Relaxed structures: P63/mmc SrIn2P2(10-12) on Pm-3m KMgF3(100)

1 cell of SrIn2P2(10-12) on 5 of KMgF3(100), with [1-210] along [010]; the film is strained by +2.6% and −3.8% in the plane and +0.5% along its normal. The learned potential PET-MAD placed the film on the substrate, for up to three pairs of terminations. DFT then relaxed up to 6 Å on each side of the interface, with the rest of the substrate held and the rest of the film rigid, and the same atoms of each slab alone.

The interface (75 F, 28 In, 25 K, 25 Mg, 28 P and 14 Sr atoms), relaxed in r2SCAN+rVV10:
195
Lattice="3.95 0 0 0 19.7499 0 0 0 56" pbc="T T F"
F 1.971 1.975 6.694
F 1.971 5.925 6.694
F 1.971 9.875 6.694
F 1.971 13.825 6.694
F 1.971 17.775 6.694
K 3.949 -0.001 6.769
K 3.949 3.949 6.769
K 3.949 7.899 6.769
K 3.949 11.849 6.769
K 3.949 15.799 6.769
F 1.974 0 8.689
Mg 1.972 1.975 8.673
F 3.948 1.975 8.688
F 1.974 3.95 8.689
Mg 1.972 5.925 8.673
F 3.948 5.925 8.688
F 1.974 7.9 8.689
Mg 1.972 9.875 8.673
F 3.948 9.875 8.688
F 1.974 11.85 8.689
Mg 1.972 13.825 8.673
F 3.948 13.825 8.688
F 1.974 15.8 8.689
Mg 1.972 17.775 8.673
F 3.948 17.775 8.688
F 1.973 1.975 10.666
K 3.947 3.946 10.677
F 1.973 5.925 10.666
K 3.947 7.896 10.677
F 1.973 9.875 10.666
K 3.947 11.846 10.677
F 1.973 13.825 10.666
K 3.947 15.796 10.677
F 1.973 17.775 10.666
K 3.947 19.746 10.677
F 1.975 0 12.652
F 0 1.975 12.652
Mg 1.975 1.975 12.652
F 1.975 3.95 12.652
F 0 5.925 12.652
Mg 1.975 5.925 12.652
F 1.975 7.9 12.652
F 0 9.875 12.652
Mg 1.975 9.875 12.652
F 1.975 11.85 12.652
F 0 13.825 12.652
Mg 1.975 13.825 12.652
F 1.975 15.8 12.652
F 0 17.775 12.652
Mg 1.975 17.775 12.652
K 0 0 14.626
F 1.975 1.975 14.626
K 0 3.95 14.626
F 1.975 5.925 14.626
K 0 7.9 14.626
F 1.975 9.875 14.626
K 0 11.85 14.626
F 1.975 13.825 14.626
K 0 15.8 14.626
F 1.975 17.775 14.626
F 1.975 0 16.602
F 0 1.975 16.602
Mg 1.975 1.975 16.602
F 1.975 3.95 16.602
F 0 5.925 16.602
Mg 1.975 5.925 16.602
F 1.975 7.9 16.602
F 0 9.875 16.602
Mg 1.975 9.875 16.602
F 1.975 11.85 16.602
F 0 13.825 16.602
Mg 1.975 13.825 16.602
F 1.975 15.8 16.602
F 0 17.775 16.602
Mg 1.975 17.775 16.602
K 0 0 18.576
F 1.975 1.975 18.576
K 0 3.95 18.576
F 1.975 5.925 18.576
K 0 7.9 18.576
F 1.975 9.875 18.576
K 0 11.85 18.576
F 1.975 13.825 18.576
K 0 15.8 18.576
F 1.975 17.775 18.576
F 1.981 3.927 20.53
Mg 1.973 5.918 20.498
F 3.948 5.92 20.495
F 1.966 7.915 20.53
Mg 1.959 9.905 20.543
F 3.934 9.888 20.545
F 1.963 11.868 20.544
F 0.014 1.957 20.573
Mg 1.989 1.953 20.567
Mg 1.963 13.826 20.627
F 3.938 13.838 20.617
F 1.976 15.795 20.645
F 0.015 17.762 20.617
Mg 1.99 17.761 20.619
F 1.989 19.734 20.578
F 1.973 5.894 22.409
K 3.931 7.907 22.409
K 0.012 3.944 22.475
F 1.93 9.967 22.515
F 2.013 1.93 22.573
K 3.912 11.891 22.597
K 0.035 19.748 22.579
F 1.936 13.733 22.679
K 0.002 15.72 22.69
F 2.026 17.831 22.662
F 1.961 7.846 24.141
F 1.976 4.053 24.285
Mg 1.966 5.947 24.324
F 0.063 1.922 24.548
F 3.944 6.031 24.485
Mg 1.901 9.718 24.451
F 3.877 9.897 24.526
F 1.978 15.756 24.53
Mg 2.035 2.174 24.56
F 3.883 13.552 24.727
Mg 2.053 17.696 24.679
F 0.085 17.997 24.66
F 2.093 0.119 24.864
F 1.902 11.661 24.857
Mg 1.908 13.823 24.882
Sr 0.244 0.24 26.548
Sr 3.809 11.455 26.643
In 3.757 7.315 26.987
P 1.782 8.847 27.089
P 2.374 2.515 27.278
In 3.67 4.611 27.555
P 1.812 13.389 27.63
In 2.583 17.28 27.725
In 3.805 14.843 28.48
P 1.546 3.703 29.002
P 3.76 19.072 29.293
In 1.781 8.486 29.747
P 3.757 9.951 30.312
Sr 3.588 1.994 30.505
Sr 1.788 12.271 30.53
In 1.821 5.857 30.78
In 1.77 18.557 30.849
P 3.759 14.457 31.11
In 1.777 15.993 31.8
P 3.763 4.993 32.175
P 1.791 0.821 32.533
In 3.757 9.57 32.911
P 1.781 11.14 33.619
In 3.762 6.991 33.939
Sr 1.789 3.583 34.018
Sr 3.755 13.456 34.017
In 3.767 0.169 34.087
P 1.777 15.774 34.416
In 3.752 17.342 35.122
P 1.788 6.343 35.497
P 3.766 2.171 35.855
In 1.782 10.92 36.233
P 3.756 12.49 36.941
Sr 3.764 4.933 37.34
In 1.786 8.341 37.261
Sr 1.78 14.806 37.339
In 1.792 1.519 37.409
P 3.752 17.124 37.739
In 1.777 18.692 38.444
P 3.763 7.692 38.819
P 1.791 3.52 39.177
In 3.757 12.27 39.555
P 1.781 13.84 40.263
In 3.762 9.691 40.583
In 3.767 2.869 40.731
Sr 1.789 6.283 40.662
Sr 3.755 16.155 40.661
P 1.777 18.474 41.06
In 3.752 0.292 41.766
P 1.788 9.042 42.141
P 3.766 4.87 42.499
In 1.782 13.62 42.877
P 3.757 15.166 43.584
In 1.785 11.012 43.899
Sr 3.762 7.621 44.018
Sr 1.78 17.501 43.982
In 1.79 4.284 44.086
P 3.755 0.094 44.369
In 1.78 1.646 45.023
P 3.762 10.356 45.465
P 1.787 6.218 45.819
In 3.754 15.245 46.252
P 1.779 16.684 46.95
In 3.695 12.454 46.996
Sr 3.754 18.888 47.313
In 3.765 5.827 47.491
Sr 1.788 8.918 47.51
P 1.777 1.411 47.701
In 3.75 3.038 47.835
P 3.762 7.548 49.282

The strained slab of P63/mmc SrIn2P2(10-12) alone (28 In, 28 P and 14 Sr atoms), relaxed in r2SCAN+rVV10:
70
Lattice="3.95 0 0 0 19.7499 0 0 0 38.4" pbc="T T F"
P 3.725 2.262 7.286
In 3.825 6.773 8.763
P 1.851 8.381 8.808
Sr 1.743 0.877 9.105
In 3.752 4.001 9.082
Sr 3.853 10.658 9.178
P 1.924 12.85 9.589
In 2.67 16.856 10.048
In 3.938 14.311 10.222
P 1.779 3.563 10.736
P 3.696 19.14 11.014
In 1.824 8.192 11.495
P 3.797 9.729 12.146
Sr 3.751 2.179 12.527
In 1.793 5.547 12.459
Sr 1.822 12.088 12.532
In 1.712 18.603 12.647
P 3.777 14.425 12.942
In 1.784 15.958 13.657
P 3.77 4.959 14.033
P 1.798 0.787 14.39
In 3.765 9.536 14.768
P 1.789 11.106 15.476
In 3.769 6.957 15.796
In 3.774 0.135 15.944
Sr 1.796 3.549 15.876
Sr 3.762 13.421 15.875
P 1.785 15.74 16.274
In 3.76 17.308 16.979
P 1.795 6.308 17.355
P 3.773 2.136 17.712
In 1.79 10.886 18.09
P 3.764 12.455 18.798
In 1.794 8.307 19.119
Sr 3.771 4.898 19.198
Sr 1.787 14.771 19.197
In 1.799 1.484 19.266
P 3.76 17.09 19.596
In 1.784 18.658 20.301
P 3.77 7.658 20.677
P 1.798 3.486 21.035
In 3.765 12.236 21.412
P 1.789 13.805 22.12
In 3.769 9.656 22.441
Sr 1.796 6.248 22.52
Sr 3.762 16.121 22.519
In 3.774 2.834 22.588
P 1.785 18.439 22.918
In 3.76 0.258 23.623
P 1.795 9.008 23.999
P 3.773 4.836 24.357
In 1.79 13.585 24.734
P 3.764 15.132 25.441
In 1.792 10.977 25.756
Sr 1.787 17.467 25.84
In 1.798 4.249 25.943
Sr 3.769 7.586 25.876
P 3.762 0.06 26.227
In 1.787 1.612 26.881
P 3.769 10.322 27.323
P 1.795 6.183 27.677
In 3.762 15.211 28.109
P 1.786 16.65 28.807
In 3.703 12.42 28.854
Sr 3.761 18.854 29.171
In 3.772 5.793 29.349
Sr 1.796 8.883 29.368
P 1.784 1.377 29.559
In 3.758 3.003 29.693
P 3.769 7.513 31.14

The interface (75 F, 28 In, 25 K, 25 Mg, 28 P and 14 Sr atoms), relaxed in r2SCAN+rVV10:
195
Lattice="3.95 0 0 0 19.7499 0 0 0 56" pbc="T T F"
F 1.971 1.975 6.816
F 1.971 5.925 6.816
F 1.971 9.875 6.816
F 1.971 13.825 6.816
F 1.971 17.775 6.816
K 3.949 -0.001 6.891
K 3.949 3.949 6.891
K 3.949 7.899 6.891
K 3.949 11.849 6.891
K 3.949 15.799 6.891
F 1.974 0 8.812
Mg 1.972 1.975 8.796
F 3.948 1.975 8.811
F 1.974 3.95 8.812
Mg 1.972 5.925 8.796
F 3.948 5.925 8.811
F 1.974 7.9 8.812
Mg 1.972 9.875 8.796
F 3.948 9.875 8.811
F 1.974 11.85 8.812
Mg 1.972 13.825 8.796
F 3.948 13.825 8.811
F 1.974 15.8 8.812
Mg 1.972 17.775 8.796
F 3.948 17.775 8.811
F 1.973 1.975 10.788
K 3.947 3.946 10.8
F 1.973 5.925 10.788
K 3.947 7.896 10.8
F 1.973 9.875 10.788
K 3.947 11.846 10.8
F 1.973 13.825 10.788
K 3.947 15.796 10.8
F 1.973 17.775 10.788
K 3.947 19.746 10.8
F 1.975 0 12.774
F 0 1.975 12.774
Mg 1.975 1.975 12.774
F 1.975 3.95 12.774
F 0 5.925 12.774
Mg 1.975 5.925 12.774
F 1.975 7.9 12.774
F 0 9.875 12.774
Mg 1.975 9.875 12.774
F 1.975 11.85 12.774
F 0 13.825 12.774
Mg 1.975 13.825 12.774
F 1.975 15.8 12.774
F 0 17.775 12.774
Mg 1.975 17.775 12.774
K 0 0 14.749
F 1.975 1.975 14.749
K 0 3.95 14.749
F 1.975 5.925 14.749
K 0 7.9 14.749
F 1.975 9.875 14.749
K 0 11.85 14.749
F 1.975 13.825 14.749
K 0 15.8 14.749
F 1.975 17.775 14.749
F 1.975 0 16.724
F 0 1.975 16.724
Mg 1.975 1.975 16.724
F 1.975 3.95 16.724
F 0 5.925 16.724
Mg 1.975 5.925 16.724
F 1.975 7.9 16.724
F 0 9.875 16.724
Mg 1.975 9.875 16.724
F 1.975 11.85 16.724
F 0 13.825 16.724
Mg 1.975 13.825 16.724
F 1.975 15.8 16.724
F 0 17.775 16.724
Mg 1.975 17.775 16.724
K 0 0 18.699
F 1.975 1.975 18.699
K 0 3.95 18.699
F 1.975 5.925 18.699
K 0 7.9 18.699
F 1.975 9.875 18.699
K 0 11.85 18.699
F 1.975 13.825 18.699
K 0 15.8 18.699
F 1.975 17.775 18.699
F 1.975 7.903 20.647
Mg 1.975 9.874 20.645
F 1.975 15.796 20.639
F 0 1.974 20.666
Mg 1.975 1.962 20.709
F 1.975 3.966 20.713
F 0 5.946 20.712
Mg 1.975 5.925 20.686
F 0 9.886 20.659
F 1.975 11.861 20.688
F 0 13.816 20.687
Mg 1.975 13.852 20.673
F 0 17.753 20.73
Mg 1.975 17.753 20.744
F 1.975 19.72 20.739
K 0 7.945 22.631
F 1.975 9.809 22.599
K 3.95 11.871 22.556
F 1.975 2.002 22.669
K 0 3.931 22.737
F 1.975 6.04 22.697
F 1.974 13.942 22.667
K 3.949 15.833 22.722
K 0 19.643 22.747
F 1.974 17.558 22.788
F 1.975 11.828 24.259
F 0 2.015 24.413
Mg 1.975 9.961 24.536
F 1.975 19.528 24.524
Mg 1.975 6.203 24.637
Mg 1.974 13.674 24.605
Mg 1.975 1.723 24.66
F 1.975 8.082 24.666
F 3.949 13.825 24.723
F 3.95 10.038 24.758
F 1.975 4.345 24.938
F 0 6.146 24.889
F 3.949 17.377 25.001
F 1.974 15.56 25.123
Mg 1.974 17.689 25.069
Sr 0 4.293 26.83
Sr 3.948 15.299 26.883
P 1.975 2.13 27.051
In 3.949 11.006 27.337
P 1.974 12.585 27.299
In 3.949 8.293 28.034
P 1.973 17.135 28.01
In 0 1.323 28.325
P 1.975 6.787 28.402
In 3.948 18.471 28.951
P 0 3.386 29.827
In 1.973 12.442 29.945
P 3.948 13.813 30.695
Sr 0.005 5.987 30.969
Sr 1.972 16.151 30.972
In 1.978 9.913 31.25
In 1.975 2.801 31.255
P 3.945 18.338 31.576
In 1.968 0.212 32.216
P 0.003 8.962 32.591
P 1.981 4.79 32.949
In 3.948 13.539 33.327
P 1.972 15.109 34.035
Sr 1.979 7.552 34.434
In 0.002 10.96 34.355
Sr 3.945 17.425 34.433
In 0.007 4.138 34.503
P 1.968 19.743 34.833
In 3.943 1.561 35.538
P 1.978 10.312 35.913
P 0.006 6.14 36.271
In 1.973 14.889 36.649
P 3.947 16.459 37.357
In 1.977 12.31 37.677
In 1.982 5.488 37.825
Sr 0.004 8.902 37.756
Sr 1.97 18.774 37.755
P 3.943 1.343 38.154
In 1.968 2.911 38.86
P 0.003 11.661 39.235
P 1.981 7.489 39.593
In 3.948 16.239 39.971
P 1.972 17.808 40.679
In 0.002 13.66 40.999
Sr 3.945 0.374 41.077
In 0.007 6.838 41.147
Sr 1.979 10.251 41.078
P 1.968 2.693 41.477
In 3.943 4.261 42.182
P 1.978 13.011 42.557
P 0.006 8.839 42.915
In 1.973 17.589 43.293
P 3.947 19.114 44.008
In 1.978 14.995 44.333
Sr 1.97 1.659 44.43
Sr 0.004 11.629 44.445
In 1.982 8.283 44.52
P 3.945 4.08 44.774
In 1.97 5.63 45.429
P 0.004 14.395 45.862
P 1.978 10.217 46.23
In 3.944 19.091 46.776
P 1.971 0.916 47.342
Sr 3.945 3.094 47.744
Sr 1.983 13.11 47.807
In 0.005 16.413 47.764
In 0.007 10.099 48.01
P 1.966 5.479 48.093
In 3.938 7.159 48.233
P 1.979 15.724 49.172

The strained slab of P63/mmc SrIn2P2(10-12) alone (28 In, 28 P and 14 Sr atoms), relaxed in r2SCAN+rVV10:
70
Lattice="3.95 0 0 0 19.7499 0 0 0 36" pbc="T T F"
P 1.976 1.838 6.63
In 3.949 10.632 7.605
P 1.974 12.277 7.619
In 0.002 7.771 7.87
Sr 1.976 4.554 8
Sr 3.948 14.639 7.978
In 0.001 1.389 8.065
P 1.973 16.857 8.413
In 3.947 18.349 9.038
P 1.978 7.476 9.536
P 0.001 3.378 9.918
In 1.973 12.141 10.292
P 3.948 13.684 10.945
In 1.978 9.495 11.257
Sr 1.971 16.055 11.345
Sr 0.004 6.123 11.354
In 1.976 2.779 11.466
P 3.944 18.399 11.732
In 1.968 0.171 12.467
P 0.003 8.921 12.843
P 1.981 4.749 13.2
In 3.948 13.499 13.578
P 1.972 15.068 14.286
In 0.002 10.92 14.606
Sr 1.979 7.511 14.686
Sr 3.945 17.384 14.685
In 0.007 4.097 14.754
P 1.968 19.703 15.084
In 3.943 1.521 15.789
P 1.978 10.271 16.165
P 0.006 6.099 16.523
In 1.973 14.848 16.9
P 3.947 16.418 17.608
In 1.977 12.269 17.928
Sr 0.004 8.861 18.008
Sr 1.97 18.734 18.007
In 1.982 5.447 18.076
P 3.943 1.302 18.406
In 1.968 2.87 19.111
P 0.003 11.621 19.487
P 1.981 7.449 19.844
In 3.948 16.198 20.222
P 1.972 17.768 20.93
Sr 3.945 0.334 21.329
Sr 1.979 10.211 21.33
In 0.002 13.619 21.25
In 0.007 6.797 21.398
P 1.968 2.652 21.728
In 3.943 4.22 22.433
P 1.978 12.97 22.809
P 0.006 8.798 23.166
In 1.973 17.548 23.544
P 3.947 19.074 24.26
In 1.978 14.954 24.585
Sr 1.97 1.619 24.682
Sr 0.004 11.588 24.697
In 1.982 8.242 24.771
P 3.945 4.039 25.026
In 1.97 5.59 25.681
P 0.004 14.354 26.113
P 1.978 10.176 26.481
In 3.944 19.05 27.028
P 1.971 0.876 27.594
Sr 3.945 3.053 27.996
In 0.005 16.372 28.016
Sr 1.983 13.069 28.058
P 1.966 5.439 28.345
In 0.007 10.059 28.261
In 3.938 7.119 28.485
P 1.979 15.683 29.424

The interface (75 F, 28 In, 25 K, 25 Mg, 28 P and 14 Sr atoms), relaxed in r2SCAN+rVV10:
195
Lattice="3.95 0 0 0 19.7499 0 0 0 56" pbc="T T F"
F 1.966 0 6.607
F 3.947 1.976 6.607
F 1.966 3.949 6.607
F 3.947 5.926 6.607
F 1.966 7.899 6.607
F 3.947 9.876 6.607
F 1.966 11.85 6.607
F 3.947 13.826 6.607
F 1.966 15.799 6.607
F 3.947 17.776 6.607
Mg 1.971 1.976 6.716
Mg 1.971 5.926 6.716
Mg 1.971 9.876 6.716
Mg 1.971 13.826 6.716
Mg 1.971 17.776 6.716
K 3.947 -0.001 8.6
K 3.947 3.949 8.6
K 3.947 7.899 8.6
K 3.947 11.849 8.6
K 3.947 15.799 8.6
F 1.974 1.975 8.655
F 1.974 5.925 8.655
F 1.974 9.875 8.655
F 1.974 13.825 8.655
F 1.974 17.775 8.655
F 1.971 0.001 10.628
Mg 1.976 1.976 10.636
F 3.948 1.974 10.628
F 1.971 3.95 10.628
Mg 1.976 5.926 10.636
F 3.948 5.925 10.628
F 1.971 7.901 10.628
Mg 1.976 9.876 10.636
F 3.948 9.874 10.628
F 1.971 11.851 10.628
Mg 1.976 13.826 10.636
F 3.948 13.825 10.628
F 1.971 15.8 10.628
Mg 1.976 17.776 10.636
F 3.948 17.774 10.628
K 0 0 12.616
F 1.975 1.975 12.616
K 0 3.95 12.616
F 1.975 5.925 12.616
K 0 7.9 12.616
F 1.975 9.875 12.616
K 0 11.85 12.616
F 1.975 13.825 12.616
K 0 15.8 12.616
F 1.975 17.775 12.616
F 1.975 0 14.591
F 0 1.975 14.591
Mg 1.975 1.975 14.591
F 1.975 3.95 14.591
F 0 5.925 14.591
Mg 1.975 5.925 14.591
F 1.975 7.9 14.591
F 0 9.875 14.591
Mg 1.975 9.875 14.591
F 1.975 11.85 14.591
F 0 13.825 14.591
Mg 1.975 13.825 14.591
F 1.975 15.8 14.591
F 0 17.775 14.591
Mg 1.975 17.775 14.591
K 0 0 16.567
F 1.975 1.975 16.567
K 0 3.95 16.567
F 1.975 5.925 16.567
K 0 7.9 16.567
F 1.975 9.875 16.567
K 0 11.85 16.567
F 1.975 13.825 16.567
K 0 15.8 16.567
F 1.975 17.775 16.567
F 1.975 0 18.541
F 0 1.975 18.541
Mg 1.975 1.975 18.541
F 1.975 3.95 18.541
F 0 5.925 18.541
Mg 1.975 5.925 18.541
F 1.975 7.9 18.541
F 0 9.875 18.541
Mg 1.975 9.875 18.541
F 1.975 11.85 18.541
F 0 13.825 18.541
Mg 1.975 13.825 18.541
F 1.975 15.8 18.541
F 0 17.775 18.541
Mg 1.975 17.775 18.541
K 0.001 7.895 20.539
F 1.976 9.802 20.506
K 0.001 11.841 20.481
F 1.976 13.821 20.466
K 0.001 15.799 20.487
F 1.976 17.843 20.518
K 0.002 19.747 20.543
F 1.977 2.008 20.595
K 0.002 3.956 20.556
F 1.977 5.895 20.608
F 0.002 9.831 22.43
F 1.976 11.829 22.365
F 0.002 13.812 22.354
Mg 1.977 13.809 22.414
F 1.977 15.799 22.368
Mg 1.977 9.874 22.48
Mg 1.977 17.749 22.503
F 0.002 17.796 22.468
F 1.978 0.015 22.607
F 0.004 1.988 22.642
Mg 1.979 1.964 22.618
F 1.978 7.879 22.592
F 1.979 3.969 22.668
F 0.004 5.928 22.709
Mg 1.979 5.958 22.65
K 3.947 11.842 24.291
F 1.979 13.857 24.317
K 0.003 15.637 24.321
K 0.006 3.953 24.447
F 1.978 9.921 24.421
F 1.977 17.663 24.454
K 0.004 19.52 24.535
K 0.004 8.206 24.596
F 1.982 2.007 24.725
F 1.982 5.982 24.898
P 0.027 13.246 26.952
In 1.99 1.997 27.134
Sr 1.99 6.031 27.433
P 0.016 3.593 27.559
In 2 18.965 27.866
P 0.017 8.243 28.218
In 2.002 12.517 28.205
Sr 0.027 15.888 28.185
In 1.992 9.711 28.944
P 0.025 18.717 29.519
P 2.001 14.568 29.978
In 0.019 3.565 30.198
P 1.994 5.082 30.849
In 0.025 0.971 31.24
Sr 0.018 7.408 31.189
Sr 2.002 17.339 31.359
In 0.026 13.923 31.473
P 1.991 9.771 31.654
In 0.015 11.317 32.411
P 2 0.317 32.787
P 0.028 15.895 33.144
In 1.995 4.894 33.522
P 0.019 6.464 34.23
In 1.999 2.315 34.55
Sr 1.992 8.78 34.629
Sr 0.026 18.657 34.63
In 2.004 15.243 34.698
P 0.015 11.098 35.028
In 1.99 12.667 35.733
P 0.025 1.667 36.109
P 2.003 17.245 36.466
In 0.02 6.244 36.844
P 1.994 7.814 37.552
In 0.024 3.665 37.872
Sr 2.001 0.257 37.952
Sr 0.017 10.13 37.951
In 0.029 16.593 38.02
P 1.99 12.448 38.35
In 0.015 14.016 39.055
P 2 3.017 39.431
P 0.028 18.594 39.788
In 1.995 7.594 40.166
P 0.019 9.164 40.874
In 1.999 5.015 41.194
Sr 0.026 1.607 41.274
Sr 1.992 11.479 41.273
In 2.004 17.943 41.342
P 0.015 13.798 41.672
In 1.99 15.366 42.377
P 0.025 4.366 42.753
P 2.003 0.194 43.11
In 0.02 8.944 43.488
P 1.994 10.47 44.204
In 0.025 6.35 44.529
Sr 2.001 2.984 44.641
Sr 0.017 12.765 44.625
In 0.029 19.388 44.715
P 1.992 15.185 44.97
In 0.017 16.736 45.625
P 2.001 5.75 46.057
P 0.025 1.572 46.425
In 1.99 10.446 46.972
P 0.018 12.022 47.538
Sr 1.992 14.199 47.94
Sr 0.03 4.465 48.002
In 2.002 7.768 47.96
In 2.004 1.455 48.205
P 0.013 16.585 48.288
In 1.985 18.265 48.429
P 0.026 7.079 49.368
